Relaxed structures: amorphous Hf56Ti33La11 oxide

A learned potential made each cell by melting and quenching, and DFT then relaxed it at 0 K.

A cell of the glass, with its volume free (Hf19La4O66Ti11), relaxed in r2SCAN+rVV10:
100
Lattice="10.8642 0 0 0 10.8642 0 0 0 10.8642" pbc="T T T"
O 4.165 4.011 0.105
O 8.56 10.675 0.059
O 7.44 2.565 0.328
O 3.786 9.576 0.381
O 0.324 9.389 0.453
O 3.801 1.241 0.634
La 0.976 0.49 0.933
O 7.034 5.681 1.005
Ti 2.351 8.06 1.157
O 8.513 8.145 1.185
Hf 5.053 5.473 1.438
Hf 3.031 2.959 1.467
O 9.676 1.906 1.561
O 9.455 5.723 1.827
O 3.712 6.982 1.752
O 1.007 7.247 1.977
Hf 10.359 3.893 2.094
Hf 4.374 10.686 2.131
O 5.842 9.38 2.312
Hf 7.618 2.068 2.377
O 1.271 3.017 2.477
O 5.736 1.29 2.564
O 6.349 3.777 2.574
O 2.65 9.414 2.595
O 3.927 4.214 2.752
Hf 7.825 9.034 2.817
Hf 7.702 5.353 2.996
O 3.326 1.688 3.127
O 8.225 0.218 3.165
O 8.745 3.574 3.194
O 5.872 6.245 3.18
O 0.886 0.331 3.51
Hf 10.59 7.103 3.515
O 8.471 7.141 3.637
O 9.867 9.166 3.597
O 10.815 5.126 3.835
Hf 5.044 2.792 3.856
La 4.622 7.85 4.025
Hf 9.847 0.229 4.393
Hf 1.722 2.175 4.476
O 4 10.339 4.453
O 6.962 2.244 4.614
O 6.792 8.529 4.614
Hf 1.932 9.801 4.568
O 1.414 7.799 4.712
O 10.609 2.172 4.781
O 7.826 5.232 5.205
O 5.201 4.347 5.329
O 3.485 6.23 5.506
O 1.794 3.877 5.562
Ti 7.895 7.378 5.556
O 3.969 2.262 5.651
O 9.864 6.987 5.744
O 2.072 0.632 5.839
O 0.057 9.895 5.841
La 10.225 4.315 5.993
O 8.861 0.72 6.121
Ti 4.113 0.421 6.19
Ti 7.288 1.552 6.243
O 5.929 0.395 6.33
Ti 2.316 7.339 6.377
O 3.064 8.949 6.375
Hf 3.463 4.402 6.511
Ti 6.514 4.801 6.454
O 8.332 8.721 6.692
O 6.671 6.669 6.863
Ti 10.11 8.566 6.87
O 7.213 3.264 7.17
O 0.148 2.787 7.641
O 0.855 7.709 7.578
La 0.328 0.58 7.772
O 5.062 5.015 7.934
O 2.664 5.977 7.85
O 3.932 0.246 8.024
O 10.814 5.239 8.289
O 2.971 3.389 8.366
O 10.034 9.484 8.512
O 5.044 8.453 8.659
Hf 6.194 6.894 8.844
O 8.26 1.842 8.884
Ti 0.945 6.566 9.106
O 5.431 2.266 9.181
Ti 7 3.07 9.32
O 7.475 4.925 9.342
Hf 0.534 3.579 9.43
Ti 3.641 5.076 9.419
Hf 3.423 9.355 9.35
O 2.082 0.142 9.512
Hf 3.53 1.729 9.471
O 7.901 7.524 9.617
O 10.663 1.563 9.934
O 2.253 7.853 10.035
O 1.858 5.186 10.116
O 10.394 7.019 10.187
O 4.818 6.242 10.252
Hf 9.462 8.919 10.439
Ti 8.947 1.491 10.582
O 1.918 2.629 10.642
Hf 8.698 5.902 10.734
O 10.012 4.135 10.826

A cell of the glass, with its volume free (Hf19La4O66Ti11), relaxed in r2SCAN+rVV10:
100
Lattice="10.6948 0 0 0 10.6948 0 0 0 10.6948" pbc="T T T"
La 5.64 7.646 0.011
La 10.226 0.031 0.066
O 0.239 6.043 0.129
Hf 2.079 7.089 0.241
O 7.169 1.367 0.393
Hf 2.674 1.742 0.729
Hf 5.038 4.373 0.728
O 8.947 8.472 0.681
O 9.345 2.458 0.77
O 4.466 0.575 0.971
Hf 10.199 4.256 1.22
O 3.108 5.69 1.42
O 8.735 5.882 1.443
O 1.355 3.147 1.53
O 1.561 0.175 1.64
O 5.896 5.972 1.711
O 6.304 9.282 1.754
O 1.254 7.998 1.883
O 8.958 0.147 2.081
O 3.891 3.094 2.056
Hf 8.078 2.005 2.325
O 6.39 3.489 2.485
O 0.669 5.347 2.512
Hf 8.244 9.045 2.515
Ti 5.038 10.266 2.631
O 3.552 9.234 2.664
Ti 1.793 9.482 2.845
O 8.938 3.864 2.901
Hf 2.443 4.406 2.871
Hf 7.369 5.416 2.911
O 6.312 1.058 3.105
O 9.929 8.219 3.36
Ti 0.544 6.875 3.532
Ti 5.066 2.647 3.561
O 3.745 1.142 3.693
O 7.415 7.362 3.736
O 4.201 4.12 4.321
O 1.109 0.07 4.36
O 8.612 1.667 4.37
O 1.73 8.16 4.376
O 5.654 9.646 4.371
O 1.821 3.054 4.481
O 9.92 6.051 4.519
O 8.362 9.791 4.48
O 1.947 5.652 4.605
O 6.953 4.779 4.834
Ti 2.386 1.281 4.908
Hf 6.945 0.504 5.063
O 4.673 6.781 5.051
Hf 8.838 7.691 5.187
O 5.744 2.22 5.395
Hf 10.04 0.216 5.573
La 9.101 3.888 5.562
Hf 2.742 7.233 5.847
Hf 5.274 4.958 5.928
Hf 5.667 8.32 5.921
Ti 1.844 4.222 6.02
O 10.121 8.919 6.084
O 0.089 2.032 6.159
O 3.267 0.733 6.388
O 8.631 6.186 6.513
O 8.341 0.562 6.673
O 5.871 10.546 6.742
O 3.191 5.387 6.78
O 3.99 8.544 6.842
O 7.493 8.592 6.806
O 0.376 4.697 6.991
O 2.494 2.977 7.225
O 6.09 6.361 7.191
Hf 4.911 1.67 7.305
O 1.556 7.845 7.285
O 0.618 10.589 7.548
O 4.952 3.7 7.559
O 7.891 4.034 7.804
Ti 7.705 5.846 7.991
Ti 7.48 10.159 7.958
Hf 0.77 1.891 8.122
Hf 10.561 8.576 8.055
La 2.82 9.717 8.536
O 6.698 1.462 8.598
O 9.77 6.784 8.674
Hf 3.319 4.434 8.772
O 8.979 9.689 8.857
O 4.262 0.853 9.011
O 9.712 1.761 8.963
Ti 0.308 5.184 8.96
O 2.008 6.007 9.151
O 1.244 3.646 9.275
O 6.265 9.699 9.476
Hf 8.061 2.824 9.624
O 7.511 6.672 9.706
O 1.669 1.032 9.806
O 4.589 5.588 9.842
O 0.86 8.757 9.824
O 9.443 4.468 9.903
Ti 5.763 0.61 10.182
O 3.73 3.134 10.26
O 3.504 8.307 10.303
O 6.683 3.913 10.497
Ti 9.134 6.848 10.603

A cell of the glass, with its volume free (Hf19La4O66Ti11), relaxed in r2SCAN+rVV10:
100
Lattice="10.7629 0 0 0 10.7629 0 0 0 10.7629" pbc="T T T"
O 2.814 4.013 0.064
O 10.696 7.872 0.25
O 4.773 0.903 0.299
O 2.446 9.323 0.448
Hf 9.156 1.16 0.613
O 10.644 2.407 0.555
Hf 9.625 6.065 0.765
La 2.551 0.93 0.893
O 0.671 5.2 0.873
Ti 1.082 8.657 1.444
Hf 5.738 2.111 1.504
O 8.173 4.82 1.519
Hf 2.516 5.574 1.544
Ti 6.383 5.541 1.677
O 4.578 8.203 1.684
Ti 6.416 8.933 1.919
O 7.817 2.166 1.952
O 4.502 5.292 1.997
O 6.472 0.118 2.186
O 7.095 7.093 2.332
O 2.085 7.419 2.367
O 4.034 2.345 2.536
O 9.59 0.629 2.568
O 9.921 6.926 2.599
O 0.779 9.886 2.662
O 6.254 3.956 2.892
O 1.511 1.685 3.13
O 2.236 4.366 3.082
O 8.089 9.249 3.099
Ti 8.291 3.709 3.19
O 3.584 10.337 3.199
O 10.11 3.806 3.283
Ti 7.969 0.457 3.385
Hf 3.65 8.281 3.493
O 5.646 8.616 3.684
Ti 0.998 3.283 3.938
Hf 4.373 4.258 3.923
Hf 8.612 7.408 3.908
Ti 0.343 0.348 4.108
Hf 3.369 1.229 4.236
O 3.648 6.32 4.271
O 8.048 5.404 4.397
O 8.052 2.301 4.492
O 5.159 2.378 4.755
O 6.719 10.722 4.901
O 1.72 10.623 5.048
O 9.446 0.129 5.134
O 2.71 3.219 5.114
O 0.219 2.152 5.255
Ti 5.885 9.13 5.412
O 9.88 8.233 5.479
O 5.406 4.975 5.608
O 4.04 8.613 5.603
O 7.332 8.105 5.707
O 3.936 0.833 6.169
Hf 6.012 1.376 6.27
Hf 9.211 2.063 6.305
Hf 7.312 4.875 6.255
O 9.347 4.105 6.439
O 0.811 6.219 6.388
La 3.433 6.304 6.588
Hf 8.616 9.564 6.579
Ti 0.442 7.912 6.869
O 7.219 2.965 6.982
O 5.622 10.072 7.06
O 7.896 0.617 7.153
Hf 3.445 9.867 7.218
O 2.16 8.294 7.331
La 2.72 2.607 7.454
O 8.163 6.181 7.493
O 1.89 0.282 7.645
Hf 10.213 5.311 7.794
O 10.236 9.743 7.841
O 10.198 1.848 8.08
O 3.76 4.556 8.086
O 1.063 4.192 8.217
O 5.341 1.927 8.265
O 10.404 7.296 8.382
O 7.813 8.766 8.37
O 6.389 4.856 8.587
Ti 0.509 0.602 8.748
O 4.928 7.181 8.652
Ti 6.601 3.05 9.009
Hf 6.941 6.905 9.012
O 4.017 9.793 9.104
La 6.364 10.623 9.36
O 1.732 1.871 9.58
O 9.804 4.823 9.734
Hf 9.513 8.878 9.691
Hf 4.41 5.014 9.861
O 7.718 1.952 9.966
Hf 0.817 3.725 10.184
O 8.411 7.192 10.353
Hf 4.13 8.29 10.43
O 10.744 10.592 10.364
O 3.169 6.527 10.54
O 5.635 3.471 10.673
O 8.331 10.158 10.739
O 5.988 6.113 10.756
O 6.124 8.758 10.753

A cell of the glass, with its volume free (Hf19La4O66Ti11), relaxed in r2SCAN+rVV10:
100
Lattice="10.6322 0 0 0 10.6322 0 0 0 10.6322" pbc="T T T"
O 1.112 1.515 0.098
O 2.579 6.188 0.458
O 0.254 7.781 0.633
Hf 9.856 1.79 0.738
O 5.24 7.72 0.72
Hf 2.471 0.045 0.76
O 4.355 10.026 0.904
O 8.012 8.316 1.023
O 10.046 10.278 0.979
Ti 9.344 6.916 1.107
O 6.946 3.406 1.155
O 2.219 3.853 1.417
O 3.448 1.778 1.486
O 7.913 5.755 1.632
O 5.152 5.437 1.711
La 5.85 1.162 1.837
O 2.212 8.844 1.772
O 8.234 1.317 1.905
O 0.046 5.557 2.008
Ti 1.948 5.525 2.098
Hf 4.166 8.516 2.441
Ti 6.476 4.602 2.545
Hf 0.265 9.187 2.509
O 10.504 2.666 2.554
O 1.543 0.398 2.684
O 6.129 9.45 2.804
O 9.463 7.768 2.875
Hf 2.087 2.412 2.959
Hf 7.247 7.7 2.996
O 2.931 6.651 3.221
O 5.532 3.315 3.4
Ti 10.302 4.434 3.42
O 8.516 3.768 3.72
O 1.53 4.346 3.708
Hf 8.657 1.637 3.836
O 9.565 10.473 3.775
O 5.271 7.44 3.857
O 7.092 5.799 4.047
O 3.662 9.648 4.053
O 6.75 1.254 4.328
O 3.527 1.752 4.357
O 0.864 8.956 4.518
O 1.074 1.846 4.678
O 7.795 8.419 4.741
Hf 2.05 10.595 4.885
O 10.035 5.522 4.968
Hf 3.93 6.368 4.984
Hf 5.205 2.547 5.221
La 5.85 9.599 5.322
Hf 8.134 4.941 5.537
Hf 9.49 9.299 5.462
O 4.418 4.544 5.649
O 9.275 2.411 5.733
O 2.293 5.951 6.11
O 6.847 3.504 6.214
O 0.299 0.154 6.339
Ti 0.396 2.212 6.316
O 4.327 7.814 6.371
O 8.183 10.273 6.548
O 5.438 0.933 6.594
O 2.972 10.243 6.7
O 0.806 4.077 6.773
Hf 0.401 6.268 6.762
O 9.555 7.681 6.805
O 7.01 6.08 6.892
O 2.305 2.021 7.058
Hf 2.846 4.148 7.247
O 4.539 2.936 7.491
La 7.796 1.598 7.612
O 9.311 5.085 7.576
Ti 3.848 1.072 7.745
O 1.559 8.062 7.71
Ti 3.365 8.618 7.669
Hf 5.871 4.592 7.805
O 10.295 2.27 8.133
O 4.064 5.383 8.31
Hf 8.156 7.17 8.336
O 4.531 9.926 8.509
La 0.287 10.559 8.636
Ti 0.005 4.028 8.702
O 0.76 5.933 8.755
O 7.077 3.395 8.915
O 6.621 8.307 8.871
O 1.875 3.721 9.115
O 9.195 8.903 9.17
O 3.699 7.695 9.341
O 3.431 1.325 9.54
O 6.425 5.763 9.484
O 8.914 0.892 9.759
Hf 1.639 7.478 9.807
O 1.889 9.532 9.811
O 8.942 6.281 9.971
Ti 5.417 9.107 9.992
O 9.665 3.633 10.325
O 4.401 3.885 10.34
Hf 7.793 4.532 10.425
Hf 4.565 5.986 10.408
Ti 2.968 2.92 10.488
O 6.659 10.426 10.49
Ti 8.438 9.788 10.566

A cell of the glass, with its volume free (Hf19La2O65Ti12), relaxed in r2SCAN+rVV10:
98
Lattice="10.71 0 0 0 10.71 0 0 0 10.71" pbc="T T T"
O 5.973 3.141 0.146
O 3.064 5.638 0.324
O 7.75 0.783 0.424
O 0.155 8.197 0.352
O 1.789 3.116 0.483
O 8.187 6.819 0.494
O 1.786 0.527 0.68
Hf 7.372 4.83 0.717
O 5.585 5.727 0.718
Hf 4.417 7.333 0.827
O 4.587 9.527 0.796
O 0.56 5.698 0.94
O 10.059 0.003 0.994
Hf 0.296 1.999 1.527
O 2.395 7.985 1.524
Ti 2.142 4.546 1.63
Hf 1.019 9.595 1.623
Hf 9.795 6.857 1.693
Ti 5.22 2.852 1.898
O 7.121 9.14 1.867
O 8.681 5.159 2.195
O 4.878 1.166 2.408
O 3.666 3.574 2.399
Hf 8.473 10.487 2.357
O 9.792 8.789 2.535
O 9.261 1.898 2.625
O 6.64 3.735 2.584
O 0.785 3.671 2.723
Hf 5.415 9.798 2.651
O 4.675 7.775 2.755
O 0.965 0.981 3.127
O 2.254 5.739 3.233
O 1.393 9.149 3.572
O 6.943 0.206 3.662
O 10.112 6.572 3.674
Hf 2.818 7.686 3.664
O 6.625 6.35 3.934
Hf 7.825 4.725 4.028
O 3.892 9.812 4.14
La 3.062 1.504 4.18
Hf 0.584 5.051 4.348
O 9.49 10.533 4.326
Hf 10.156 1.885 4.463
O 9.605 3.875 4.556
Hf 10.369 8.509 4.551
O 1.207 7.203 5.135
O 1.192 2.698 5.236
O 8.426 8.415 5.187
O 6.797 3.666 5.444
Ti 6.894 7.271 5.392
O 6.029 8.984 5.383
O 3.743 7.451 5.51
Hf 7.66 10.414 5.509
O 8.406 5.931 5.724
O 8.712 1.576 5.896
Ti 4.177 9.237 5.994
O 3.744 2.654 6.195
O 3.085 0.185 6.255
O 6.218 1.057 6.324
O 1.091 5.042 6.264
O 0.227 9.314 6.482
Ti 7.338 2.576 6.681
Hf 2.118 6.794 6.912
Hf 2.036 3.423 7.049
O 6.288 6.386 6.974
O 2.725 8.752 7.338
O 8.428 9.885 7.339
Ti 1.619 10.306 7.441
Ti 7.919 5.663 7.464
Hf 4.563 1.32 7.551
O 1.255 1.446 7.614
O 8.598 3.873 7.607
O 5.037 9.878 7.564
O 3.145 5.244 7.657
Ti 9.711 8.897 7.932
O 6.08 2.799 8.194
O 8.743 7.204 8.154
O 0.843 7.097 8.447
O 0.693 3.653 8.687
O 8.407 1.516 8.802
O 3.387 2.721 8.769
O 2.894 0.083 8.938
O 0.099 10.12 8.885
Ti 9.675 3.143 9.012
La 4.816 4.773 9.098
O 7.137 5.561 9.305
O 5.43 0.681 9.519
Hf 4.418 9.513 9.462
Hf 1.837 1.719 9.65
Ti 7.565 7.544 9.687
O 8.564 9.168 9.743
Ti 6.799 1.753 9.85
O 3.27 7.873 9.794
O 5.818 7.967 9.834
Ti 9.277 0.18 9.979
O 10.5 1.757 10.129
Hf 1.526 6.961 10.317
O 8.836 3.797 10.424

A cell of the glass, with its volume free (Hf19La4O66Ti11), relaxed in r2SCAN+rVV10:
100
Lattice="10.7354 0 0 0 10.7354 0 0 0 10.7354" pbc="T T T"
Hf 0.98 3.458 0.071
O 8.762 7.39 0.302
O 5.03 2.806 0.439
O 10.077 4.483 0.63
O 3.707 10.611 0.627
O 2.394 2.04 0.699
O 5.995 8.066 0.746
Hf 2.484 6.272 0.85
O 8.643 10.513 0.958
O 10.349 1.998 1.156
Ti 7.316 6.711 1.167
Ti 4.092 1.614 1.446
Hf 8.641 3.32 1.524
O 4.119 5.186 1.541
Hf 6.832 9.856 1.535
O 0.732 7.301 1.628
O 3.173 8.056 1.573
O 1.118 10.511 1.623
O 1.524 4.636 1.749
O 8.275 5.342 2.087
O 5.871 0.849 2.205
Hf 10.478 5.555 2.423
Hf 9.986 0.419 2.475
O 7.689 8.119 2.597
O 8.347 1.726 2.816
O 6.036 6.137 2.806
Hf 1.711 8.951 2.76
O 3.809 2.628 2.94
O 10.346 9.187 3.057
O 6.502 3.368 3.236
O 5.585 9.255 3.15
O 9.825 3.838 3.325
Hf 4.775 4.459 3.301
O 3.025 10.334 3.537
Ti 6.746 1.582 3.692
Ti 6.118 7.584 3.842
O 9.643 6.775 3.899
Ti 8.917 8.616 4.001
O 8.168 10.326 3.978
La 1.448 3.011 4.078
O 0.055 1.077 4.158
O 1.008 5.393 4.161
Ti 4.43 9.914 4.474
La 7.991 4.933 4.627
O 3.353 4.485 4.747
O 1.6 8.286 4.68
O 5.349 0.726 4.924
O 4.715 7.984 5.007
O 5.665 5.263 5.127
O 7.434 7.448 5.148
Hf 0.468 6.795 5.35
O 7.57 2.211 5.485
O 9.784 8.715 5.787
O 2.566 1.857 5.932
La 9.441 0.706 5.985
O 0.001 3.097 6.339
Ti 4.289 4.634 6.29
O 3.934 9.852 6.416
O 5.163 2.969 6.487
O 9.522 5.935 6.495
Hf 4.193 1.155 6.805
Hf 5.315 7.945 6.963
O 7.015 9.191 7.037
Ti 6.971 2.622 7.144
O 7.506 4.376 7.095
O 1.424 6.866 7.143
Hf 8.565 7.751 7.12
O 0.525 0.473 7.247
O 4.117 6.316 7.274
La 1.7 9.318 7.28
O 2.789 4.071 7.399
Hf 1.453 2.342 7.625
Hf 9.618 4.208 7.713
O 6.033 1.065 7.9
O 6.837 6.85 7.923
O 8.716 2.297 8.001
O 2.956 1.075 8.446
Hf 2.434 5.767 8.503
O 9.909 8.01 8.487
O 5.008 8.936 8.639
Ti 6.589 10.234 8.672
O 0.637 4.129 8.761
O 5.455 4.201 8.821
O 8.358 10.479 8.775
Ti 6.958 5.307 8.903
O 8.683 5.101 9.239
O 0.55 1.766 9.543
O 2.406 9.191 9.577
Hf 9.319 0.986 10.006
O 1.155 6.56 9.971
O 3.761 6.734 9.975
O 10.731 10.032 10.131
O 2.804 4.429 10.165
Hf 10.512 8.022 10.354
O 6.098 10.288 10.44
Hf 1.835 0.245 10.45
Ti 4.71 4.437 10.542
Hf 4.265 8.779 10.545
O 8.042 2.365 10.651
O 6.405 5.494 10.729
